Relaxed structures: C2/m MgV2O6(201) on P63/mmc MoTe2(0001)

1 cell of MgV2O6(201) on 3 of MoTe2(0001), with [010] along [11-20]; the film is strained by +2.2% and −2.9% in the plane and +0.4% along its normal. The learned potential PET-MAD placed the film on the substrate, for up to three pairs of terminations. DFT then relaxed up to 6 Å on each side of the interface, with the rest of the substrate held and the rest of the film rigid, and the same atoms of each slab alone.

The interface (7 Mg, 12 Mo, 42 O, 24 Te and 14 V atoms), relaxed in r2SCAN+rVV10:
99
Lattice="3.5458 0 0 -1.7729 9.2123 0 0 0 61.44" pbc="T T F"
Te 1.768 1.024 6.505
Te -0.005 4.094 6.505
Te 1.768 7.165 6.505
Mo -0.007 2.048 8.295
Mo 1.766 5.119 8.295
Mo -0.007 8.19 8.295
Te 1.767 1.024 10.088
Te -0.006 4.094 10.088
Te 1.767 7.165 10.088
Te 0 2.047 13.566
Te 1.773 5.118 13.566
Te 0 8.189 13.566
Mo 1.773 1.024 15.362
Mo 0 4.094 15.362
Mo 1.773 7.165 15.362
Te 0 2.047 17.157
Te 1.773 5.118 17.157
Te 0 8.189 17.157
Te 1.773 1.024 20.686
Te 0 4.094 20.686
Te 1.773 7.165 20.686
Mo 0 2.047 22.481
Mo 1.773 5.118 22.481
Mo 0 8.189 22.481
Te 1.773 1.024 24.277
Te 0 4.094 24.277
Te 1.773 7.165 24.277
Te -0.015 2.048 27.72
Te 1.759 5.123 27.706
Te -0.013 8.191 27.723
Mo 1.758 1.028 29.511
Mo -0.014 4.107 29.494
Mo 1.759 7.158 29.504
Te -0.016 2.068 31.29
Te 1.759 5.116 31.306
Te -0.013 8.181 31.302
O 1.742 1.09 33.619
O -0.033 5.673 34.69
V 1.74 1.554 35.136
O 1.74 3.695 35.085
O -0.033 2.152 35.354
V -0.033 4.181 35.439
Mg -0.034 7.324 35.813
O 1.739 0.073 36.015
O 1.739 7.014 36.655
O -0.034 4.511 37.079
O 1.739 2.218 37.61
O -0.034 0.22 38.184
Mg 1.739 4.054 38.296
V 1.738 7.373 38.341
V 1.739 0.743 38.353
O -0.034 7.833 38.419
O 1.739 5.873 39.072
O -0.034 3.585 39.54
O 1.738 1.034 40.004
O 1.738 7.956 40.55
O -0.034 5.971 41.119
V -0.034 3.911 41.167
Mg -0.034 0.586 41.252
V 1.739 6.472 41.337
O 1.739 4.412 41.386
O -0.034 2.427 41.955
O 1.739 0.136 42.501
O 1.739 6.8 42.977
O -0.035 4.51 43.523
V 1.739 0.465 44.141
O 1.739 2.525 44.092
Mg -0.034 6.352 44.226
V -0.034 3.026 44.31
O -0.034 0.966 44.359
O -0.034 8.193 44.928
O 1.739 5.902 45.474
O -0.034 3.354 45.951
O 1.738 1.064 46.497
V 1.739 6.231 47.114
O 1.739 8.291 47.066
Mg 1.739 2.906 47.199
O -0.034 6.732 47.332
V -0.034 8.793 47.284
O 1.739 4.747 47.902
O -0.034 2.457 48.448
O -0.034 9.121 48.924
O 1.737 6.821 49.406
O -0.034 4.89 50.042
V -0.035 2.762 50.098
V 1.738 5.339 50.161
Mg 1.739 8.661 50.168
O 1.738 3.298 50.283
O -0.035 1.295 50.825
O -0.033 8.219 51.367
O 1.739 5.691 51.823
O -0.035 3.416 52.53
Mg -0.035 5.356 52.71
V -0.035 8.538 53.013
O 1.74 1.338 53.197
V -0.035 1.94 53.438
O 1.74 9.007 53.351
O -0.032 7.039 53.741
O -0.034 2.372 54.946

The strained slab of C2/m MgV2O6(201) alone (7 Mg, 42 O and 14 V atoms), relaxed in r2SCAN+rVV10:
63
Lattice="3.5458 0 0 -1.7729 9.2123 0 0 0 34.56" pbc="T T F"
O 1.735 1.132 6.576
O -0.039 5.679 7.769
V 1.735 1.574 8.084
O 1.734 3.708 8.166
O -0.038 2.171 8.348
V -0.039 4.183 8.504
Mg -0.038 7.368 8.794
O 1.735 0.095 8.993
O 1.734 7.041 9.697
O -0.039 4.508 10.153
O 1.735 2.229 10.683
O -0.038 0.223 11.232
Mg 1.734 4.076 11.331
V 1.734 0.761 11.415
V 1.735 7.388 11.361
O -0.039 7.845 11.486
O 1.734 5.903 12.114
O -0.038 3.607 12.608
O 1.734 1.057 13.067
O 1.734 7.979 13.613
V -0.038 3.934 14.231
O -0.038 5.994 14.182
Mg -0.038 0.609 14.316
O 1.735 4.435 14.449
V 1.735 6.495 14.4
O -0.038 2.45 15.018
O 1.735 0.159 15.564
O 1.735 6.824 16.041
O -0.039 4.534 16.587
V 1.735 0.488 17.204
O 1.735 2.548 17.156
Mg -0.038 6.375 17.289
O -0.038 0.989 17.422
V -0.038 3.049 17.374
O -0.038 8.216 17.992
O 1.735 5.926 18.538
O -0.038 3.378 19.014
O 1.734 1.087 19.56
O 1.735 8.315 20.129
V 1.735 6.255 20.178
Mg 1.735 2.929 20.263
V -0.038 8.816 20.347
O -0.038 6.755 20.396
O 1.735 4.771 20.965
O -0.038 2.48 21.511
O -0.038 9.144 21.988
O 1.733 6.845 22.47
O -0.038 4.913 23.105
V -0.039 2.785 23.161
V 1.734 5.362 23.225
Mg 1.735 8.684 23.232
O 1.735 3.321 23.347
O -0.039 1.318 23.888
O -0.037 8.242 24.43
O 1.735 5.714 24.887
O -0.039 3.439 25.593
Mg -0.039 5.379 25.773
V -0.039 8.562 26.076
O 1.736 1.361 26.26
O 1.736 9.03 26.414
V -0.039 1.963 26.501
O -0.036 7.062 26.804
O -0.038 2.395 28.009
